Relaxed structures from a DFT study of the (30-32)[1-210] symmetric tilt grain boundary in AlB2-type TiB2

They can include metastable forms and reference structures, such as a clean host or a free molecule. Learned potentials proposed many of the starting structures, and made any amorphous part.

One form of the boundary (68 B and 34 Ti atoms), relaxed in r2SCAN:
102
Lattice="3.0248 0 0 0 10.9949 0 0 0 26.132" pbc="T T T"
B 0.756 1.212 0.305
Ti 2.269 10.374 0.296
B 0.756 8.521 0.352
B 2.269 1.632 1.082
Ti 0.756 3.46 1.13
B 2.269 5.281 1.168
B 0.756 9.369 1.838
B 0.756 5.698 1.963
Ti 2.269 7.521 1.974
Ti 0.756 0.652 2.587
B 2.269 2.453 2.628
B 2.269 9.802 2.564
B 0.756 2.853 3.413
Ti 2.269 4.647 3.462
B 0.756 6.469 3.555
B 2.269 10.706 3.993
Ti 0.756 8.997 4.12
B 0.756 0.114 4.899
Ti 2.269 1.854 4.941
B 0.756 3.643 4.988
B 0.756 5.413 5.035
Ti 2.269 7.081 5.174
B 2.269 10.415 5.65
B 0.756 2.682 6.514
Ti 2.269 4.469 6.56
B 0.756 6.241 6.613
B 0.756 8.026 6.566
B 2.269 9.207 6.919
Ti 0.756 0.365 7.201
B 2.269 2.208 7.264
B 0.756 9.01 8
B 0.756 5.377 8.115
Ti 2.269 7.173 8.123
B 2.269 1.295 8.762
Ti 0.756 3.141 8.827
B 2.269 4.957 8.873
B 0.756 0.885 9.539
Ti 2.269 10.028 9.507
B 0.756 8.212 9.586
B 2.269 4.125 10.387
Ti 0.756 5.958 10.39
B 2.269 7.792 10.364
B 0.756 0.036 11.06
Ti 2.269 1.875 11.1
B 0.756 3.712 11.146
B 2.269 10.616 11.834
B 2.269 6.959 11.906
Ti 0.756 8.791 11.859
B 0.756 2.885 12.667
Ti 2.269 4.712 12.7
B 0.756 6.541 12.682
Ti 0.756 0.621 13.362
B 2.269 2.474 13.418
B 2.269 9.783 13.371
B 0.756 9.363 14.148
B 0.756 5.714 14.234
Ti 2.269 7.535 14.196
B 2.269 1.626 14.904
Ti 0.756 3.474 15.04
B 2.269 5.297 15.029
B 0.756 1.193 15.63
B 0.756 8.542 15.694
Ti 2.269 10.343 15.653
Ti 0.756 6.348 16.528
B 2.269 8.142 16.479
B 2.269 4.526 16.621
B 0.756 0.289 17.059
Ti 2.269 1.998 17.186
Ti 0.756 9.141 18.007
B 2.269 10.881 17.965
B 2.269 5.582 18.101
B 2.269 7.352 18.054
Ti 0.756 3.914 18.24
B 0.756 0.58 18.716
B 2.269 2.968 19.632
Ti 0.756 6.526 19.626
B 2.269 8.313 19.58
B 2.269 4.754 19.679
B 0.756 1.788 19.985
B 0.756 8.787 20.33
Ti 2.269 10.63 20.267
B 2.269 1.984 21.066
Ti 0.756 3.822 21.189
B 2.269 5.618 21.181
B 0.756 9.7 21.828
B 0.756 6.038 21.939
Ti 2.269 7.854 21.893
Ti 0.756 0.967 22.573
B 2.269 10.11 22.605
B 2.269 2.783 22.652
B 0.756 3.203 23.43
Ti 2.269 5.037 23.456
B 0.756 6.87 23.453
B 2.269 10.959 24.126
B 2.269 7.283 24.212
Ti 0.756 9.12 24.166
B 0.756 0.379 24.9
Ti 2.269 2.204 24.925
B 0.756 4.036 24.972
B 2.269 4.454 25.748
B 2.269 8.11 25.733
Ti 0.756 6.282 25.766

One form of the boundary (64 B and 32 Ti atoms), relaxed in r2SCAN:
96
Lattice="3.0248 0 0 0 10.9949 0 0 0 24.631" pbc="T T T"
Ti 1.512 0.036 0.363
B 0 1.859 0.363
B 0 9.189 0.399
B 1.512 2.277 1.127
Ti 0 4.112 1.139
B 1.512 5.945 1.156
B 0 6.363 1.945
B 0 10.041 1.906
Ti 1.512 8.193 2.002
Ti 0 1.304 2.669
B 1.512 3.095 2.655
B 1.512 10.489 2.662
B 0 3.508 3.427
Ti 1.512 5.299 3.403
B 0 7.133 3.536
B 1.512 0.343 4.213
Ti 0 9.62 4.156
B 0 0.761 4.997
Ti 1.512 2.561 5.001
B 0 4.313 4.981
B 0 6.059 4.998
Ti 1.512 7.703 5.17
B 1.512 5.478 5.737
B 0 8.827 6.52
Ti 1.512 10.688 6.502
B 0 1.576 6.554
B 0 3.352 6.574
B 1.512 4.658 7.293
B 1.512 8.414 7.327
Ti 0 6.579 7.355
B 0 0.645 8.068
Ti 1.512 2.442 8.11
B 0 4.282 8.1
B 1.512 0.22 8.845
Ti 0 9.392 8.836
B 1.512 7.563 8.869
Ti 1.512 5.293 9.613
B 0 7.138 9.636
B 0 3.461 9.652
Ti 0 1.219 10.395
B 1.512 3.05 10.416
B 1.512 10.382 10.378
B 0 9.964 11.145
B 0 6.298 11.163
Ti 1.512 8.127 11.154
B 1.512 5.879 11.929
B 1.512 2.221 11.951
Ti 0 4.047 11.955
B 0 1.806 12.714
B 0 9.136 12.678
Ti 1.512 10.959 12.678
B 1.512 8.718 13.443
B 1.512 5.05 13.471
Ti 0 6.883 13.455
B 0 0.954 14.221
Ti 1.512 2.802 14.317
B 0 4.632 14.26
B 1.512 0.506 14.977
B 1.512 7.9 14.971
Ti 0 9.691 14.985
Ti 1.512 5.695 15.718
B 0 7.487 15.743
B 0 3.862 15.851
Ti 0 1.375 16.471
B 1.512 10.652 16.529
B 0 4.936 17.314
B 0 6.682 17.296
Ti 1.512 8.434 17.316
B 0 10.234 17.313
Ti 1.512 3.292 17.485
B 1.512 5.517 18.053
Ti 1.512 0.307 18.818
B 0 2.168 18.835
B 0 7.642 18.89
B 0 9.418 18.87
B 1.512 2.581 19.642
B 1.512 6.337 19.609
Ti 0 4.416 19.671
B 0 6.713 20.416
Ti 1.512 8.553 20.425
B 0 10.35 20.384
Ti 0 1.603 21.151
B 1.512 3.432 21.185
B 1.512 10.775 21.16
Ti 1.512 5.702 21.929
B 0 3.857 21.951
B 0 7.534 21.968
B 1.512 0.613 22.694
B 1.512 7.944 22.732
Ti 0 9.776 22.71
B 0 1.031 23.46
Ti 1.512 2.867 23.469
B 0 4.697 23.479
B 1.512 5.116 24.245
Ti 0 6.948 24.271
B 1.512 8.774 24.266

One form of the boundary (136 B and 68 Ti atoms), relaxed in r2SCAN:
204
Lattice="6.0496 0 0 3.0248 10.9949 0 0 0 26.1646" pbc="T T T"
B 0.757 1.122 0.389
B 3.78 1.123 0.389
B 3.776 8.437 0.419
B 6.81 8.437 0.42
Ti 5.293 10.283 0.378
Ti 8.318 10.289 0.384
B 2.269 1.543 1.154
B 5.293 1.54 1.163
Ti 3.779 3.367 1.19
Ti 6.808 3.367 1.19
B 2.269 5.194 1.21
B 5.293 5.193 1.212
B 3.784 9.299 1.921
B 6.802 9.299 1.922
B 3.778 5.612 1.997
B 6.808 5.611 1.997
Ti 2.268 7.454 2.028
Ti 5.293 7.451 2.017
B 5.293 9.729 2.623
Ti 0.755 0.562 2.672
Ti 3.783 0.563 2.672
B 2.269 2.326 2.724
B 5.293 2.366 2.707
B 8.318 9.739 2.654
B 3.779 2.778 3.483
B 6.807 2.778 3.483
Ti 2.268 4.549 3.494
Ti 5.293 4.574 3.506
B 3.77 6.377 3.571
B 6.816 6.377 3.571
B 8.318 10.646 4.114
Ti 3.825 8.967 4.187
Ti 6.76 8.967 4.187
B 0.712 0.076 5.035
B 3.826 0.077 5.035
Ti 2.269 1.815 5.037
Ti 5.294 1.817 5.036
B 3.773 3.595 5.049
B 6.814 3.595 5.05
B 3.751 5.339 5.069
B 6.836 5.338 5.068
Ti 5.293 6.907 5.142
Ti 2.268 7.007 5.159
B 5.294 10.467 5.647
B 8.318 10.501 5.8
B 5.293 8.8 5.986
B 3.794 8.001 6.518
B 6.791 8.002 6.518
B 0.761 2.703 6.593
B 3.777 2.703 6.593
Ti 2.268 4.474 6.624
Ti 5.294 4.473 6.619
B 3.767 6.236 6.635
B 6.82 6.236 6.635
B 8.319 9.382 7.106
Ti 0.743 0.474 7.341
Ti 3.795 0.475 7.341
B 2.269 2.249 7.358
B 5.294 2.264 7.361
B 5.294 9.766 7.393
Ti 2.268 7.244 8.143
Ti 5.293 7.292 8.113
B 3.774 9.108 8.052
B 6.813 9.108 8.053
B 3.782 5.44 8.166
B 6.805 5.44 8.166
B 2.269 1.405 8.893
B 5.294 1.391 8.885
Ti 3.782 3.219 8.91
Ti 6.805 3.219 8.909
B 2.269 5.031 8.932
B 5.293 5.036 8.929
B 0.757 0.967 9.647
B 3.781 0.967 9.647
B 3.777 8.297 9.645
B 6.81 8.297 9.646
Ti 5.294 10.118 9.62
Ti 8.319 10.111 9.613
Ti 3.783 6.046 10.442
Ti 6.804 6.046 10.442
B 2.269 7.872 10.418
B 5.293 7.877 10.415
B 2.269 4.213 10.46
B 5.294 4.215 10.459
B 0.754 0.125 11.172
B 3.784 0.127 11.172
Ti 2.268 1.965 11.196
Ti 5.295 1.962 11.193
B 3.782 3.799 11.22
B 6.806 3.799 11.219
Ti 3.781 8.87 11.939
Ti 6.806 8.871 11.938
B 5.293 10.7 11.934
B 8.319 10.699 11.933
B 2.269 7.045 11.968
B 5.293 7.046 11.967
B 6.806 2.974 12.749
B 3.781 6.628 12.743
B 6.806 6.627 12.742
B 3.782 2.972 12.752
Ti 2.269 4.799 12.766
Ti 5.294 4.8 12.764
Ti 0.757 0.706 13.466
Ti 3.781 0.712 13.46
B 2.265 2.558 13.502
B 5.298 2.557 13.502
B 5.295 9.872 13.471
B 8.317 9.873 13.472
B 3.781 9.455 14.245
B 6.806 9.452 14.236
B 3.781 5.802 14.295
B 6.806 5.801 14.292
Ti 2.266 7.627 14.272
Ti 5.296 7.628 14.272
B 2.272 1.696 15.004
B 5.291 1.696 15.003
Ti 3.781 3.544 15.1
Ti 6.806 3.541 15.111
B 2.266 5.384 15.079
B 5.296 5.383 15.079
B 0.757 1.256 15.736
B 3.782 1.266 15.706
B 3.781 8.629 15.79
B 6.806 8.669 15.806
Ti 5.291 10.432 15.754
Ti 8.32 10.433 15.754
Ti 3.781 6.421 16.588
Ti 6.806 6.446 16.577
B 2.267 8.217 16.565
B 5.295 8.217 16.565
B 2.258 4.618 16.654
B 5.304 4.618 16.653
B 0.756 0.349 17.196
Ti 2.314 2.028 17.27
Ti 5.249 2.028 17.269
B 2.26 7.4 18.132
B 5.302 7.4 18.132
Ti 3.781 9.178 18.118
Ti 6.806 9.18 18.12
B 5.249 10.918 18.117
B 8.363 10.919 18.117
Ti 6.806 3.988 18.242
Ti 3.781 4.088 18.224
B 2.239 5.656 18.151
B 5.324 5.656 18.151
B 3.781 0.528 18.73
B 0.756 0.494 18.882
B 3.781 2.195 19.069
B 2.283 2.993 19.6
B 5.281 2.994 19.6
B 2.255 4.759 19.717
B 5.308 4.759 19.718
Ti 3.781 6.522 19.701
Ti 6.806 6.521 19.706
B 5.297 8.292 19.676
B 8.314 8.292 19.676
B 0.756 1.613 20.189
B 3.781 8.731 20.443
B 6.806 8.746 20.44
Ti 5.279 10.52 20.424
Ti 8.332 10.52 20.423
B 3.78 1.229 20.475
B 2.261 1.887 21.135
B 5.3 1.887 21.135
Ti 3.781 3.702 21.196
Ti 6.806 3.751 21.225
B 2.269 5.555 21.249
B 5.293 5.555 21.249
B 3.781 5.959 22.011
B 6.806 5.964 22.015
Ti 2.269 7.776 21.991
Ti 5.292 7.776 21.992
B 3.781 9.604 21.968
B 6.805 9.59 21.975
Ti 0.756 0.884 22.696
Ti 3.781 0.877 22.703
B 2.265 2.697 22.728
B 5.297 2.698 22.727
B 5.294 10.028 22.729
B 8.317 10.028 22.729
B 3.781 3.118 23.498
B 6.805 3.123 23.5
Ti 2.27 4.949 23.524
Ti 5.291 4.949 23.525
B 3.781 6.78 23.541
B 6.806 6.782 23.542
B 2.269 7.196 24.302
B 5.293 7.196 24.303
Ti 3.78 9.033 24.275
Ti 6.806 9.03 24.278
B 5.291 10.868 24.254
B 8.32 10.87 24.254
B 0.755 0.296 25.015
B 3.781 0.294 25.016
Ti 2.269 2.124 25.02
Ti 5.293 2.125 25.021
B 3.781 3.949 25.049
B 6.805 3.949 25.051
B 2.269 4.367 25.824
B 5.293 4.367 25.826
Ti 3.781 6.195 25.846
Ti 6.806 6.196 25.848
B 2.269 8.021 25.831
B 5.293 8.023 25.834

One form of the boundary (68 B and 34 Ti atoms), relaxed in r2SCAN:
102
Lattice="3.0248 0 0 0 10.9949 0 0 0 26.294" pbc="T T T"
B 0.756 0.961 0.408
B 0.756 8.277 0.4
Ti 2.269 10.129 0.379
B 2.269 1.381 1.174
Ti 0.756 3.202 1.175
B 2.269 5.039 1.159
B 0.756 5.458 1.933
B 0.756 9.159 1.91
Ti 2.269 7.303 1.978
B 2.269 9.568 2.605
Ti 0.756 0.407 2.709
B 2.269 2.189 2.736
B 0.756 2.65 3.487
Ti 2.269 4.43 3.457
B 0.756 6.215 3.48
Ti 0.756 9.064 4.232
B 0.756 3.531 5.038
B 0.756 5.254 4.997
Ti 2.269 6.865 5.007
Ti 2.269 1.741 5.092
B 0.756 0.084 5.172
B 2.269 10.515 5.82
B 2.269 8.797 6.021
B 0.756 7.943 6.226
B 0.756 6.245 6.538
B 0.756 2.746 6.622
Ti 2.269 4.512 6.608
B 2.269 2.335 7.404
Ti 0.756 0.575 7.462
B 2.269 9.815 7.467
Ti 2.269 7.47 8.038
B 0.756 5.573 8.135
B 0.756 9.377 8.225
Ti 0.756 3.354 8.934
B 2.269 5.183 8.913
B 2.269 1.545 8.967
B 0.756 1.126 9.729
B 0.756 8.456 9.686
Ti 2.269 10.286 9.738
Ti 0.756 6.198 10.438
B 2.269 8.026 10.44
B 2.269 4.373 10.467
Ti 2.269 2.129 11.25
B 0.756 3.961 11.241
B 0.756 0.288 11.258
B 2.269 7.198 11.989
Ti 0.756 9.026 12.006
B 2.269 10.86 12.019
B 0.756 3.135 12.79
Ti 2.269 4.959 12.777
B 0.756 6.784 12.762
Ti 0.756 0.866 13.526
B 2.269 2.718 13.547
B 2.269 10.034 13.555
B 0.756 5.956 14.306
Ti 2.269 7.792 14.322
B 0.756 9.614 14.321
B 2.269 1.836 15.057
Ti 0.756 3.692 15.125
B 2.269 5.537 15.08
B 0.756 1.426 15.752
B 0.756 8.806 15.883
Ti 2.269 10.588 15.856
B 2.269 4.78 16.627
Ti 0.756 6.565 16.604
B 2.269 8.345 16.634
Ti 2.269 1.93 17.379
B 2.269 5.741 18.144
Ti 0.756 4.13 18.154
B 2.269 7.464 18.185
Ti 0.756 9.254 18.239
B 2.269 10.911 18.319
B 0.756 0.48 18.967
B 0.756 2.198 19.168
B 2.269 3.052 19.373
B 2.269 4.749 19.685
Ti 0.756 6.483 19.755
B 2.269 8.249 19.769
B 0.756 1.18 20.614
B 0.756 8.66 20.551
Ti 2.269 10.42 20.609
Ti 0.756 3.525 21.185
B 2.269 5.422 21.282
B 2.269 1.618 21.372
B 0.756 5.812 22.06
Ti 2.269 7.641 22.081
B 0.756 9.45 22.114
B 2.269 2.539 22.833
Ti 0.756 0.709 22.885
B 2.269 9.869 22.876
B 0.756 2.969 23.587
Ti 2.269 4.797 23.585
B 0.756 6.622 23.614
B 2.269 7.034 24.388
Ti 0.756 8.866 24.397
B 2.269 10.707 24.405
B 0.756 3.797 25.136
B 0.756 0.135 25.166
Ti 2.269 1.969 25.153
B 2.269 4.211 25.909
Ti 0.756 6.036 25.924
B 2.269 7.859 25.937

The cleaved cell (68 B and 34 Ti atoms), relaxed in r2SCAN:
102
Lattice="3.0248 0 0 0 10.9949 0 0 0 39.132" pbc="T T F"
Ti 2.269 7.244 6.946
B 0.757 5.509 7.014
B 0.757 8.912 6.962
B 2.269 4.992 7.592
B 2.269 1.476 7.736
Ti 0.757 3.14 7.73
B 0.757 0.918 8.305
Ti 2.269 10.021 8.339
B 0.757 8.181 8.485
B 2.269 4.143 9.205
B 2.269 7.775 9.247
Ti 0.757 5.961 9.281
B 0.757 0.039 9.891
Ti 2.269 1.888 10.004
B 0.757 3.721 9.986
Ti 0.757 8.789 10.736
B 2.269 10.622 10.676
B 2.269 6.959 10.789
B 0.757 2.899 11.533
Ti 2.269 4.713 11.569
B 0.757 6.537 11.555
Ti 0.757 0.627 12.227
B 2.269 9.791 12.233
B 2.269 2.477 12.282
B 0.757 9.364 13.01
B 0.757 5.719 13.108
Ti 2.269 7.541 13.067
B 2.269 1.631 13.77
Ti 0.757 3.48 13.905
B 2.269 5.298 13.899
B 0.757 1.195 14.493
Ti 2.269 10.349 14.517
B 0.757 8.55 14.563
B 2.269 8.148 15.348
Ti 0.757 6.354 15.397
B 2.269 4.532 15.491
B 0.757 0.294 15.925
Ti 2.269 2.001 16.053
B 2.269 10.887 16.83
B 2.269 7.357 16.923
Ti 0.757 9.145 16.876
B 2.269 5.588 16.969
Ti 0.757 3.92 17.109
B 0.757 0.585 17.583
B 2.269 8.317 18.449
B 2.269 2.974 18.499
B 2.269 4.761 18.548
Ti 0.757 6.532 18.496
B 0.757 1.794 18.851
Ti 2.269 10.634 19.133
B 0.757 8.792 19.199
B 2.269 1.991 19.934
B 2.269 5.623 20.05
Ti 0.757 3.828 20.057
B 0.757 9.704 20.696
B 0.757 6.045 20.809
Ti 2.269 7.858 20.763
Ti 0.757 0.973 21.438
B 2.269 2.789 21.518
B 2.269 10.113 21.473
B 0.757 3.211 22.297
Ti 2.269 5.042 22.324
B 0.757 6.875 22.326
Ti 0.757 9.124 23.038
B 2.269 10.962 22.991
B 2.269 7.287 23.088
B 0.757 0.384 23.761
Ti 2.269 2.21 23.785
B 0.757 4.044 23.839
B 2.269 4.465 24.617
Ti 0.757 6.285 24.642
B 2.269 8.11 24.612
B 0.757 1.221 25.289
Ti 2.269 10.374 25.296
B 0.757 8.517 25.365
B 2.269 1.644 26.066
Ti 0.757 3.47 26.125
B 2.269 5.288 26.174
B 0.757 9.365 26.854
B 0.757 5.705 26.98
Ti 2.269 7.516 27.011
Ti 0.757 0.662 27.543
B 2.269 2.464 27.617
B 2.269 9.794 27.565
B 0.757 2.865 28.406
Ti 2.269 4.646 28.47
B 0.757 6.461 28.588
B 2.269 10.751 28.941
Ti 0.757 9.014 29.212
B 0.757 0.162 29.829
Ti 2.269 1.868 29.888
B 0.757 3.629 30.014
B 0.757 5.371 30.061
Ti 2.269 7.004 30.302
B 2.269 10.459 30.593
B 2.269 8.962 31.434
B 0.757 8.113 31.538
Ti 2.269 4.452 31.561
B 0.757 6.162 31.625
B 0.757 2.633 31.656
Ti 0.757 0.35 32.051
B 2.269 2.032 32.186

The cleaved cell (68 B and 34 Ti atoms, net moment 0.1 μB), relaxed in r2SCAN:
102
Lattice="3.0248 0 0 0 10.9949 0 0 0 39.132" pbc="T T F"
B 0.757 2.717 6.999
Ti 2.269 4.467 6.988
B 0.757 6.41 7.024
B 0.757 8.128 7.093
B 2.269 2.168 7.569
B 2.269 9.284 7.565
Ti 0.757 0.275 7.692
B 0.757 5.427 8.483
B 0.757 9.024 8.543
Ti 2.269 7.209 8.606
B 2.269 1.298 9.173
Ti 0.757 3.153 9.267
B 2.269 4.974 9.276
B 0.757 0.885 9.961
Ti 2.269 10.032 9.975
B 0.757 8.2 10.091
B 2.269 4.141 10.812
Ti 0.757 5.961 10.834
B 2.269 7.79 10.857
B 0.757 0.045 11.515
Ti 2.269 1.881 11.536
B 0.757 3.718 11.574
Ti 0.757 8.796 12.334
B 2.269 10.624 12.293
B 2.269 6.958 12.377
B 0.757 2.894 13.104
Ti 2.269 4.715 13.144
B 0.757 6.539 13.146
Ti 0.757 0.632 13.812
B 2.269 9.792 13.832
B 2.269 2.478 13.858
B 0.757 9.37 14.608
B 0.757 5.716 14.691
Ti 2.269 7.537 14.657
B 2.269 1.633 15.35
Ti 0.757 3.477 15.49
B 2.269 5.297 15.484
B 0.757 1.197 16.079
Ti 2.269 10.348 16.111
B 0.757 8.549 16.152
B 2.269 8.146 16.937
Ti 0.757 6.352 16.985
B 2.269 4.53 17.076
B 0.757 0.297 17.512
Ti 2.269 2.002 17.635
B 2.269 10.889 18.42
B 2.269 7.355 18.51
Ti 0.757 9.146 18.463
B 2.269 5.585 18.556
Ti 0.757 3.916 18.696
B 0.757 0.588 19.17
B 2.269 8.317 20.035
B 2.269 2.972 20.088
B 2.269 4.758 20.135
Ti 0.757 6.53 20.083
B 0.757 1.795 20.44
Ti 2.269 10.636 20.719
B 0.757 8.792 20.785
B 2.269 1.991 21.523
Ti 0.757 3.828 21.645
B 2.269 5.622 21.635
Ti 2.269 7.86 22.347
B 0.757 9.705 22.284
B 0.757 6.045 22.393
Ti 0.757 0.972 23.031
B 2.269 2.786 23.108
B 2.269 10.115 23.062
B 0.757 3.208 23.886
Ti 2.269 5.041 23.908
B 0.757 6.878 23.908
Ti 0.757 9.125 24.621
B 2.269 10.963 24.585
B 2.269 7.29 24.668
B 0.757 0.383 25.359
Ti 2.269 2.206 25.379
B 0.757 4.042 25.423
B 2.269 4.464 26.199
Ti 0.757 6.292 26.215
B 2.269 8.121 26.189
B 0.757 1.212 26.899
B 0.757 8.529 26.944
Ti 2.269 10.376 26.896
B 2.269 1.632 27.67
Ti 0.757 3.462 27.711
B 2.269 5.299 27.738
B 0.757 9.381 28.436
B 0.757 5.715 28.544
Ti 2.269 7.535 28.573
Ti 0.757 0.653 29.202
B 2.269 2.446 29.208
B 2.269 9.817 29.171
B 0.757 2.847 29.993
Ti 2.269 4.651 30.018
B 0.757 6.501 30.162
Ti 0.757 8.95 30.715
B 2.269 10.728 30.652
Ti 2.269 1.911 31.512
B 0.757 3.697 31.5
B 0.757 5.386 31.535
B 0.757 0.021 31.676
Ti 2.269 6.927 31.867
B 2.269 9.989 32.144
